Relaxed structures from a DFT study of RuCpEt(CO)2 adsorbed on TiN(111), with a full layer of O in the places of the next N, and H on one O in three

They can include metastable forms and reference structures, such as a clean host or a free molecule. Learned potentials proposed many of the starting structures, and made any amorphous part.

A slab (C9H14N36O26RuTi48), relaxed in r2SCAN+rVV10 with the first 48 atoms held:
134
Lattice="10.3475 0 0 -5.1737 8.9612 0 0 0 31" pbc="T T F"
O 1.725 0 5
O 6.898 0 5
O -0.862 1.494 5
O 4.311 1.494 5
O 1.725 2.987 5
O 6.898 2.987 5
O -0.862 4.481 5
O 4.311 4.481 5
O -3.449 5.974 5
O 1.725 5.974 5
O -0.862 7.468 5
O 4.311 7.468 5
Ti 3.449 0 5.95
Ti 8.623 0 5.95
Ti 0.862 1.494 5.95
Ti 6.036 1.494 5.95
Ti -1.725 2.987 5.95
Ti 3.449 2.987 5.95
Ti 0.862 4.481 5.95
Ti 6.036 4.481 5.95
Ti -1.725 5.974 5.95
Ti 3.449 5.974 5.95
Ti -4.311 7.468 5.95
Ti 0.862 7.468 5.95
N 0 0 7.17
N 5.174 0 7.17
N 2.587 1.494 7.17
N 7.761 1.494 7.17
N 0 2.987 7.17
N 5.174 2.987 7.17
N -2.587 4.481 7.17
N 2.587 4.481 7.17
N 0 5.974 7.17
N 5.174 5.974 7.17
N -2.587 7.468 7.17
N 2.587 7.468 7.17
Ti 1.725 0 8.389
Ti 6.898 0 8.389
Ti -0.862 1.494 8.389
Ti 4.311 1.494 8.389
Ti 1.725 2.987 8.389
Ti 6.898 2.987 8.389
Ti -0.862 4.481 8.389
Ti 4.311 4.481 8.389
Ti -3.449 5.974 8.389
Ti 1.725 5.974 8.389
Ti -0.862 7.468 8.389
Ti 4.311 7.468 8.389
N 0.86 1.497 9.617
N 6.035 1.5 9.616
N -1.72 2.987 9.615
N 3.452 2.988 9.617
N 0.861 4.476 9.613
N 6.032 4.478 9.614
N -1.726 5.979 9.614
N 3.447 5.978 9.617
N -4.309 7.468 9.616
N 0.868 7.469 9.615
N -1.727 8.959 9.613
N 3.448 8.958 9.615
Ti 5.174 0.002 10.833
Ti 2.585 1.493 10.841
Ti 7.761 1.494 10.838
Ti 2.586 4.48 10.843
Ti 7.759 4.48 10.834
Ti 0.001 5.973 10.832
Ti 5.17 5.974 10.841
Ti 5.173 8.96 10.844
Ti 0.003 2.989 10.859
Ti 5.173 2.991 10.857
Ti -2.587 7.47 10.854
Ti 2.589 7.471 10.859
N -0.858 1.501 12.072
N 4.316 1.504 12.067
N 1.711 2.988 12.074
N 6.884 2.988 12.068
N -0.854 4.468 12.064
N 4.316 4.472 12.074
N -3.446 5.983 12.063
N 1.731 5.982 12.07
N -0.873 7.469 12.059
N 4.299 7.468 12.076
N -3.444 8.953 12.07
N 1.733 8.952 12.068
Ti 3.489 0.067 13.249
Ti 6.075 1.422 13.249
Ti 8.543 2.988 13.248
Ti -1.685 5.907 13.234
Ti 0.784 7.468 13.242
Ti 8.665 0.071 13.267
Ti 0.9 1.428 13.257
Ti 3.367 2.99 13.253
Ti 0.901 4.553 13.262
Ti 6.078 4.553 13.255
Ti 3.49 5.909 13.263
Ti 5.963 7.47 13.251
O 2.587 1.486 14.282
O 7.756 1.494 14.27
O 2.582 4.479 14.277
O 7.757 4.485 14.262
O -0.007 5.976 14.27
O 5.177 5.973 14.285
O -5.171 8.956 14.281
O -0.007 8.96 14.264
O -0.01 2.991 14.385
O 5.175 2.984 14.384
O -2.566 7.454 14.36
O 2.576 7.471 14.384
H 5.188 2.973 15.346
H -0.092 3.056 15.344
H -2.43 7.376 15.322
H 2.465 7.505 15.342
H 2.095 0.387 16.277
H 5.887 7.037 16.409
O -1.161 4.292 16.896
O 0.962 7.845 16.887
C -1.439 5.367 17.205
C -3.958 7.528 17.232
C -0.115 7.579 17.199
C -3.231 8.743 17.161
Ru -1.778 7.075 17.839
C 2.422 0.084 18.477
C -3.933 7.074 18.59
H 2.997 0.953 18.756
H 5.933 6.188 18.971
H 0.317 6.034 19.262
C -3.206 8.027 19.351
C -0.662 6.404 19.569
H -1.533 4.426 19.813
H -0.49 7.308 20.157
C -1.38 5.344 20.385
H -2.997 7.966 20.408
H -2.36 5.676 20.732
H -0.794 5.078 21.273

A slab (C9H14N36O26RuTi48), relaxed in r2SCAN+rVV10 with the first 48 atoms held:
134
Lattice="10.3475 0 0 -5.1737 8.9612 0 0 0 31" pbc="T T F"
O 1.725 0 5
O 6.898 0 5
O -0.862 1.494 5
O 4.311 1.494 5
O 1.725 2.987 5
O 6.898 2.987 5
O -0.862 4.481 5
O 4.311 4.481 5
O -3.449 5.974 5
O 1.725 5.974 5
O -0.862 7.468 5
O 4.311 7.468 5
Ti 3.449 0 5.95
Ti 8.623 0 5.95
Ti 0.862 1.494 5.95
Ti 6.036 1.494 5.95
Ti -1.725 2.987 5.95
Ti 3.449 2.987 5.95
Ti 0.862 4.481 5.95
Ti 6.036 4.481 5.95
Ti -1.725 5.974 5.95
Ti 3.449 5.974 5.95
Ti -4.311 7.468 5.95
Ti 0.862 7.468 5.95
N 0 0 7.17
N 5.174 0 7.17
N 2.587 1.494 7.17
N 7.761 1.494 7.17
N 0 2.987 7.17
N 5.174 2.987 7.17
N -2.587 4.481 7.17
N 2.587 4.481 7.17
N 0 5.974 7.17
N 5.174 5.974 7.17
N -2.587 7.468 7.17
N 2.587 7.468 7.17
Ti 1.725 0 8.389
Ti 6.898 0 8.389
Ti -0.862 1.494 8.389
Ti 4.311 1.494 8.389
Ti 1.725 2.987 8.389
Ti 6.898 2.987 8.389
Ti -0.862 4.481 8.389
Ti 4.311 4.481 8.389
Ti -3.449 5.974 8.389
Ti 1.725 5.974 8.389
Ti -0.862 7.468 8.389
Ti 4.311 7.468 8.389
N 0.861 1.496 9.617
N 6.035 1.496 9.616
N -1.72 2.986 9.616
N 3.453 2.987 9.615
N 0.859 4.477 9.613
N 6.034 4.477 9.611
N -1.726 5.979 9.615
N 3.446 5.979 9.615
N -4.307 7.47 9.615
N 0.866 7.469 9.617
N -1.725 8.958 9.614
N 3.448 8.957 9.615
Ti 5.174 0 10.844
Ti 2.587 1.492 10.841
Ti 7.762 1.49 10.841
Ti -2.587 4.479 10.833
Ti 2.584 4.479 10.833
Ti -0.002 5.974 10.838
Ti 5.172 5.976 10.832
Ti -5.174 8.96 10.844
Ti 0.001 2.987 10.857
Ti 5.175 2.988 10.854
Ti -2.586 7.472 10.859
Ti 2.587 7.471 10.859
N -0.858 1.499 12.073
N 4.315 1.5 12.069
N 1.71 2.986 12.069
N 6.887 2.986 12.064
N -0.855 4.468 12.068
N 4.316 4.471 12.059
N -3.443 5.985 12.062
N 1.727 5.983 12.067
N -0.874 7.468 12.073
N 4.299 7.47 12.071
N -3.442 8.95 12.074
N 1.731 8.951 12.076
Ti 3.373 2.988 13.243
Ti 8.541 2.989 13.247
Ti 6.076 4.55 13.24
Ti -1.684 5.905 13.248
Ti 3.491 5.907 13.242
Ti 3.488 0.067 13.264
Ti 8.66 0.07 13.269
Ti 0.902 1.422 13.252
Ti 6.071 1.43 13.251
Ti 0.907 4.552 13.257
Ti 0.781 7.47 13.26
Ti 5.956 7.466 13.255
O 5.172 0.003 14.281
O 2.59 1.495 14.283
O 7.756 1.495 14.285
O 2.587 4.474 14.264
O 7.754 4.473 14.263
O -0.002 5.966 14.271
O 5.172 5.965 14.27
O 5.173 8.956 14.277
O -0.002 2.987 14.384
O 5.171 3.011 14.36
O -2.59 7.454 14.383
O 2.585 7.454 14.384
H -0.007 2.998 15.346
H 5.167 3.166 15.322
H -2.614 7.344 15.342
H 2.603 7.337 15.342
H 3.841 1.617 16.307
H 6.536 1.616 16.391
O -3.121 5.854 16.878
O 3.082 5.86 16.889
C 4.454 1.802 17.18
C 5.871 1.799 17.225
C 3.864 5.073 17.199
C 6.444 5.068 17.19
Ru 5.154 3.906 17.837
C 3.972 2.064 18.503
C 6.271 2.058 18.576
H 2.936 2.114 18.801
H 7.286 2.101 18.939
H 4.971 6.245 19.25
C 5.095 2.198 19.357
C 5.17 5.218 19.559
H -3.032 5.509 19.773
H 4.317 4.895 20.161
H 5.059 2.414 20.413
C 6.461 5.162 20.357
H 6.694 4.154 20.705
H 6.394 5.803 21.245

A slab (C9H14N36O26RuTi48), relaxed in r2SCAN+rVV10 with the first 48 atoms held:
134
Lattice="10.3475 0 0 -5.1737 8.9612 0 0 0 31" pbc="T T F"
O 1.725 0 5
O 6.898 0 5
O -0.862 1.494 5
O 4.311 1.494 5
O 1.725 2.987 5
O 6.898 2.987 5
O -0.862 4.481 5
O 4.311 4.481 5
O -3.449 5.974 5
O 1.725 5.974 5
O -0.862 7.468 5
O 4.311 7.468 5
Ti 3.449 0 5.95
Ti 8.623 0 5.95
Ti 0.862 1.494 5.95
Ti 6.036 1.494 5.95
Ti -1.725 2.987 5.95
Ti 3.449 2.987 5.95
Ti 0.862 4.481 5.95
Ti 6.036 4.481 5.95
Ti -1.725 5.974 5.95
Ti 3.449 5.974 5.95
Ti -4.311 7.468 5.95
Ti 0.862 7.468 5.95
N 0 0 7.17
N 5.174 0 7.17
N 2.587 1.494 7.17
N 7.761 1.494 7.17
N 0 2.987 7.17
N 5.174 2.987 7.17
N -2.587 4.481 7.17
N 2.587 4.481 7.17
N 0 5.974 7.17
N 5.174 5.974 7.17
N -2.587 7.468 7.17
N 2.587 7.468 7.17
Ti 1.725 0 8.389
Ti 6.898 0 8.389
Ti -0.862 1.494 8.389
Ti 4.311 1.494 8.389
Ti 1.725 2.987 8.389
Ti 6.898 2.987 8.389
Ti -0.862 4.481 8.389
Ti 4.311 4.481 8.389
Ti -3.449 5.974 8.389
Ti 1.725 5.974 8.389
Ti -0.862 7.468 8.389
Ti 4.311 7.468 8.389
N 0.86 1.498 9.614
N 6.033 1.498 9.616
N -1.721 2.988 9.615
N 3.453 2.989 9.616
N 0.861 4.478 9.613
N 6.034 4.477 9.614
N -1.725 5.977 9.616
N 3.448 5.979 9.617
N -4.307 7.468 9.616
N 0.867 7.468 9.617
N -1.726 8.957 9.614
N 3.446 8.958 9.613
Ti 2.586 1.493 10.835
Ti 7.758 1.494 10.837
Ti 2.586 4.483 10.842
Ti 7.76 4.479 10.839
Ti 0.001 5.975 10.842
Ti 5.174 5.973 10.84
Ti 0 8.959 10.84
Ti 5.173 8.96 10.834
Ti 0.001 2.991 10.855
Ti 5.174 2.989 10.856
Ti -2.584 7.467 10.854
Ti 2.588 7.471 10.859
N -0.857 1.502 12.062
N 4.317 1.502 12.067
N 1.711 2.988 12.066
N 6.884 2.987 12.07
N -0.855 4.471 12.068
N 4.317 4.472 12.071
N -3.446 5.982 12.068
N 1.729 5.983 12.075
N -0.872 7.469 12.071
N 4.299 7.467 12.07
N -3.442 8.949 12.066
N 1.73 8.951 12.071
Ti 0.901 1.43 13.245
Ti 3.368 2.987 13.245
Ti 8.55 2.986 13.244
Ti -1.686 5.908 13.242
Ti 3.492 0.071 13.256
Ti 8.664 0.071 13.253
Ti 6.08 1.425 13.255
Ti 0.902 4.543 13.263
Ti 6.074 4.552 13.258
Ti 3.487 5.906 13.259
Ti 0.786 7.468 13.259
Ti 5.955 7.471 13.251
O 0.004 0.002 14.264
O 5.171 -0.001 14.274
O 2.583 1.488 14.258
O 7.761 1.495 14.274
O 2.586 4.475 14.275
O 7.76 4.478 14.271
O -0.004 5.969 14.28
O 5.175 5.973 14.274
O -0.005 2.975 14.378
O 5.164 2.982 14.389
O -2.588 7.466 14.385
O 2.594 7.475 14.387
H 5.084 2.954 15.349
H -2.594 7.47 15.348
H 2.663 7.555 15.346
H -0.033 2.896 15.352
H -0.423 5.119 16.296
H 7.65 3.739 16.433
O 3.712 8.898 16.874
C 9.338 0.941 17.213
O 2.5 2.082 17.164
C -0.841 4.677 17.192
C -2.056 3.954 17.274
C 1.384 2.243 17.39
Ru -0.38 2.541 17.908
C -0.284 4.743 18.512
C 8.086 3.572 18.639
H 0.637 5.234 18.787
H 7.239 3.029 19.026
H 0.823 0.537 19.333
C -1.17 4.079 19.395
C 0.17 1.357 19.637
H 8.73 0.129 19.798
H 0.768 2.025 20.262
C 9.329 0.809 20.407
H -1.019 3.944 20.455
H 8.663 1.598 20.763
H 9.664 0.247 21.287

A slab (C9H14N36O26RuTi48), relaxed in r2SCAN+rVV10 with the first 48 atoms held:
134
Lattice="10.3475 0 0 -5.1737 8.9612 0 0 0 31" pbc="T T F"
O 1.725 0 5
O 6.898 0 5
O -0.862 1.494 5
O 4.311 1.494 5
O 1.725 2.987 5
O 6.898 2.987 5
O -0.862 4.481 5
O 4.311 4.481 5
O -3.449 5.974 5
O 1.725 5.974 5
O -0.862 7.468 5
O 4.311 7.468 5
Ti 3.449 0 5.95
Ti 8.623 0 5.95
Ti 0.862 1.494 5.95
Ti 6.036 1.494 5.95
Ti -1.725 2.987 5.95
Ti 3.449 2.987 5.95
Ti 0.862 4.481 5.95
Ti 6.036 4.481 5.95
Ti -1.725 5.974 5.95
Ti 3.449 5.974 5.95
Ti -4.311 7.468 5.95
Ti 0.862 7.468 5.95
N 0 0 7.17
N 5.174 0 7.17
N 2.587 1.494 7.17
N 7.761 1.494 7.17
N 0 2.987 7.17
N 5.174 2.987 7.17
N -2.587 4.481 7.17
N 2.587 4.481 7.17
N 0 5.974 7.17
N 5.174 5.974 7.17
N -2.587 7.468 7.17
N 2.587 7.468 7.17
Ti 1.725 0 8.389
Ti 6.898 0 8.389
Ti -0.862 1.494 8.389
Ti 4.311 1.494 8.389
Ti 1.725 2.987 8.389
Ti 6.898 2.987 8.389
Ti -0.862 4.481 8.389
Ti 4.311 4.481 8.389
Ti -3.449 5.974 8.389
Ti 1.725 5.974 8.389
Ti -0.862 7.468 8.389
Ti 4.311 7.468 8.389
N 0.86 1.498 9.616
N 6.034 1.498 9.615
N -1.72 2.989 9.616
N 3.454 2.988 9.615
N 0.861 4.477 9.615
N 6.035 4.478 9.613
N -1.725 5.978 9.617
N 3.448 5.978 9.616
N -4.307 7.469 9.615
N 0.866 7.468 9.616
N -1.727 8.958 9.614
N 3.447 8.958 9.614
Ti -0.001 0 10.837
Ti 5.174 -0.001 10.836
Ti 2.586 1.495 10.836
Ti 7.76 1.495 10.838
Ti -2.586 4.481 10.841
Ti 2.588 4.48 10.839
Ti 0 5.973 10.841
Ti 5.175 5.974 10.838
Ti 0.001 2.99 10.858
Ti 5.175 2.99 10.856
Ti -2.586 7.47 10.857
Ti 2.587 7.469 10.856
N -0.858 1.503 12.068
N 4.316 1.503 12.066
N 1.711 2.989 12.071
N 6.886 2.986 12.068
N -0.857 4.471 12.074
N 4.316 4.469 12.067
N -3.443 5.983 12.069
N 1.727 5.983 12.069
N -0.874 7.467 12.07
N 4.302 7.469 12.067
N 1.73 8.95 12.068
N -3.443 8.951 12.067
Ti 6.076 1.425 13.249
Ti 6.071 4.548 13.246
Ti 3.487 5.91 13.242
Ti 3.488 0.069 13.254
Ti 8.663 0.069 13.253
Ti 0.904 1.424 13.25
Ti 3.369 2.987 13.25
Ti 8.542 2.988 13.251
Ti 0.903 4.552 13.261
Ti -1.687 5.908 13.26
Ti 0.781 7.47 13.257
Ti 5.96 7.466 13.254
O 5.17 -0.001 14.267
O 2.584 1.491 14.269
O 7.758 1.49 14.271
O 2.591 4.481 14.279
O 7.754 4.477 14.28
O -0.001 5.972 14.274
O 5.171 5.97 14.274
O 5.173 8.958 14.268
O -0.003 2.98 14.387
O 5.17 2.977 14.381
O -2.584 7.474 14.379
O 2.58 7.468 14.374
H 5.162 2.948 15.346
H -0.007 2.955 15.35
H 2.635 7.479 15.341
H -2.546 7.563 15.343
H 4.377 7.398 16.159
H 6.555 4.539 16.277
H 3.873 4.813 16.329
H 8.642 0.702 16.693
H -0.019 0.583 17.182
C 5.923 4.492 17.154
C 4.509 4.634 17.186
C 4.102 7.651 17.184
O -2.627 7.992 17.268
C 9.327 0.194 17.383
H 3.1 7.265 17.407
C -3.529 7.416 17.716
Ru 5.424 6.39 18.324
H 9.051 0.482 18.399
C 6.376 4.297 18.5
C 4.085 4.554 18.543
H 7.4 4.15 18.807
H 3.067 4.609 18.896
C 5.247 4.342 19.349
C 5.156 7.482 19.797
H 5.259 4.238 20.423
O 5 8.133 20.734

A slab (C9H14N36O26RuTi48), relaxed in rev-vdW-DF2 with the first 48 atoms held:
134
Lattice="10.362 0 0 -5.181 8.9737 0 0 0 31.0434" pbc="T T F"
O 1.727 0 5.007
O 6.908 0 5.007
O -0.863 1.496 5.007
O 4.317 1.496 5.007
O 1.727 2.991 5.007
O 6.908 2.991 5.007
O -0.863 4.487 5.007
O 4.317 4.487 5.007
O -3.454 5.982 5.007
O 1.727 5.982 5.007
O -0.863 7.479 5.007
O 4.317 7.479 5.007
Ti 3.454 0 5.958
Ti 8.635 0 5.958
Ti 0.863 1.496 5.958
Ti 6.045 1.496 5.958
Ti -1.727 2.991 5.958
Ti 3.454 2.991 5.958
Ti 0.863 4.487 5.958
Ti 6.045 4.487 5.958
Ti -1.727 5.982 5.958
Ti 3.454 5.982 5.958
Ti -4.317 7.479 5.958
Ti 0.863 7.479 5.958
N 0 0 7.18
N 5.181 0 7.18
N 2.591 1.496 7.18
N 7.772 1.496 7.18
N 0 2.991 7.18
N 5.181 2.991 7.18
N -2.591 4.487 7.18
N 2.591 4.487 7.18
N 0 5.982 7.18
N 5.181 5.982 7.18
N -2.591 7.479 7.18
N 2.591 7.479 7.18
Ti 1.727 0 8.401
Ti 6.908 0 8.401
Ti -0.863 1.496 8.401
Ti 4.317 1.496 8.401
Ti 1.727 2.991 8.401
Ti 6.908 2.991 8.401
Ti -0.863 4.487 8.401
Ti 4.317 4.487 8.401
Ti -3.454 5.982 8.401
Ti 1.727 5.982 8.401
Ti -0.863 7.479 8.401
Ti 4.317 7.479 8.401
N 0.863 1.499 9.63
N 6.044 1.498 9.63
N -1.722 2.99 9.629
N 3.458 2.991 9.628
N 0.86 4.483 9.627
N 6.042 4.484 9.625
N -1.728 5.988 9.628
N 3.451 5.988 9.629
N -4.312 7.481 9.628
N 0.868 7.48 9.63
N -1.727 8.971 9.628
N 3.453 8.97 9.628
Ti -2.589 4.485 10.847
Ti 2.589 4.486 10.848
Ti 5.18 5.985 10.846
Ti 0.001 0 10.858
Ti 5.182 0 10.859
Ti 2.592 1.495 10.856
Ti 7.773 1.493 10.856
Ti 0.001 2.992 10.872
Ti 5.183 2.993 10.868
Ti -0.001 5.983 10.852
Ti -2.588 7.483 10.873
Ti 2.591 7.482 10.874
N -0.859 1.502 12.088
N 4.322 1.503 12.085
N 1.714 2.991 12.084
N 6.897 2.99 12.078
N -0.856 4.475 12.082
N 4.323 4.478 12.073
N -3.447 5.995 12.075
N 1.73 5.992 12.081
N -0.874 7.48 12.087
N 4.306 7.481 12.085
N -3.446 8.963 12.089
N 1.734 8.964 12.092
Ti 3.494 0.068 13.282
Ti 8.673 0.07 13.287
Ti 0.905 1.425 13.271
Ti 6.08 1.435 13.268
Ti 3.38 2.993 13.263
Ti 8.555 2.993 13.265
Ti 0.909 4.558 13.273
Ti 6.085 4.556 13.255
Ti -1.686 5.915 13.263
Ti 3.496 5.917 13.258
Ti 0.784 7.481 13.277
Ti 5.966 7.477 13.27
O 5.181 0.003 14.307
O 2.595 1.498 14.31
O 7.768 1.498 14.312
O 2.591 4.482 14.29
O 7.766 4.481 14.287
O -0.002 5.976 14.296
O 5.18 5.974 14.294
O 5.181 8.969 14.304
O -0.001 2.992 14.41
O 5.18 3.018 14.39
O -2.592 7.465 14.406
O 2.59 7.464 14.412
H -0.003 3.004 15.382
H 5.182 3.175 15.362
H -2.615 7.35 15.375
H 2.609 7.352 15.381
H 3.919 1.589 16.414
H 6.631 1.623 16.426
O -3.071 5.894 16.941
O 3.119 5.826 17.002
C 4.558 1.785 17.276
C 5.98 1.799 17.283
C 3.926 5.05 17.309
C 6.52 5.086 17.259
Ru 5.253 3.897 17.923
C 4.106 2.042 18.616
C 6.415 2.063 18.628
H 3.07 2.079 18.944
H 7.446 2.115 18.967
H 5.072 6.244 19.346
C 5.253 2.19 19.444
C 5.293 5.213 19.657
H -2.914 5.542 19.834
H 4.45 4.878 20.279
C 6.602 5.179 20.435
H 5.243 2.401 20.51
H 6.86 4.168 20.785
H 6.537 5.824 21.329

A slab (C9H14N36O26RuTi48), relaxed in vdW-DF2 with the first 48 atoms held:
134
Lattice="10.6041 0 0 -5.3021 9.1834 0 0 0 31.7688" pbc="T T F"
O 1.768 0 5.124
O 7.069 0 5.124
O -0.883 1.531 5.124
O 4.418 1.531 5.124
O 1.768 3.061 5.124
O 7.069 3.061 5.124
O -0.883 4.592 5.124
O 4.418 4.592 5.124
O -3.535 6.122 5.124
O 1.768 6.122 5.124
O -0.883 7.653 5.124
O 4.418 7.653 5.124
Ti 3.534 0 6.098
Ti 8.837 0 6.098
Ti 0.883 1.531 6.098
Ti 6.186 1.531 6.098
Ti -1.768 3.061 6.098
Ti 3.534 3.061 6.098
Ti 0.883 4.592 6.098
Ti 6.186 4.592 6.098
Ti -1.768 6.122 6.098
Ti 3.534 6.122 6.098
Ti -4.418 7.653 6.098
Ti 0.883 7.653 6.098
N 0 0 7.348
N 5.302 0 7.348
N 2.651 1.531 7.348
N 7.953 1.531 7.348
N 0 3.061 7.348
N 5.302 3.061 7.348
N -2.651 4.592 7.348
N 2.651 4.592 7.348
N 0 6.122 7.348
N 5.302 6.122 7.348
N -2.651 7.653 7.348
N 2.651 7.653 7.348
Ti 1.768 0 8.597
Ti 7.069 0 8.597
Ti -0.883 1.531 8.597
Ti 4.418 1.531 8.597
Ti 1.768 3.061 8.597
Ti 7.069 3.061 8.597
Ti -0.883 4.592 8.597
Ti 4.418 4.592 8.597
Ti -3.535 6.122 8.597
Ti 1.768 6.122 8.597
Ti -0.883 7.653 8.597
Ti 4.418 7.653 8.597
N 6.183 4.588 9.848
N 0.882 1.534 9.854
N 6.185 1.534 9.853
N -1.762 3.06 9.852
N 3.539 3.061 9.851
N 0.88 4.587 9.85
N -1.769 6.128 9.852
N 3.531 6.128 9.852
N -4.413 7.656 9.852
N 0.888 7.654 9.853
N -1.769 9.18 9.852
N 3.533 9.179 9.852
Ti 5.302 -0.001 11.103
Ti 2.651 1.529 11.101
Ti 7.953 1.528 11.1
Ti 0.002 3.062 11.132
Ti 5.304 3.063 11.127
Ti -2.65 4.59 11.092
Ti 2.649 4.589 11.092
Ti -0.001 6.122 11.098
Ti 5.301 6.125 11.09
Ti -2.65 7.658 11.134
Ti 2.651 7.657 11.134
Ti -5.303 9.182 11.104
N -0.881 1.535 12.37
N 4.421 1.536 12.366
N 1.754 3.06 12.366
N 7.06 3.06 12.36
N -0.878 4.582 12.364
N 4.422 4.585 12.354
N -3.53 6.133 12.358
N 1.769 6.13 12.363
N -0.893 7.654 12.37
N 4.408 7.655 12.367
N -3.528 9.174 12.371
N 1.773 9.174 12.373
Ti 3.579 0.079 13.596
Ti 8.88 0.082 13.601
Ti 0.931 1.45 13.583
Ti 6.228 1.456 13.577
Ti 3.445 3.063 13.571
Ti 8.742 3.063 13.578
Ti 0.935 4.675 13.588
Ti 6.233 4.674 13.567
Ti -1.72 6.044 13.577
Ti 3.582 6.047 13.569
Ti 0.791 7.657 13.59
Ti 6.093 7.653 13.585
O 5.301 0.004 14.617
O 2.655 1.534 14.62
O 7.948 1.533 14.621
O 2.652 4.586 14.599
O 7.946 4.586 14.597
O -0.002 6.116 14.606
O 5.301 6.114 14.603
O 5.301 9.179 14.614
O -0.002 3.062 14.724
O 5.3 3.085 14.697
O -2.654 7.64 14.724
O 2.65 7.64 14.724
H -0.007 3.071 15.694
H 5.298 3.205 15.665
H -2.672 7.547 15.691
H 2.664 7.541 15.691
H 3.923 1.693 16.849
H 6.625 1.666 16.913
O -3.182 6.013 17.335
O 3.132 6.035 17.346
C 4.546 1.885 17.71
C 5.966 1.87 17.744
C 3.939 5.274 17.694
C 6.612 5.257 17.685
Ru 5.27 4.103 18.364
C 4.073 2.17 19.042
C 6.383 2.146 19.097
H 3.041 2.217 19.349
H 7.401 2.167 19.452
H 5.088 6.447 19.843
C 5.209 2.294 19.893
C 5.282 5.422 20.158
H -3.166 5.71 20.405
H 4.424 5.085 20.742
H 5.185 2.497 20.952
C 6.578 5.356 20.977
H 6.804 4.343 21.32
H 6.497 5.99 21.87
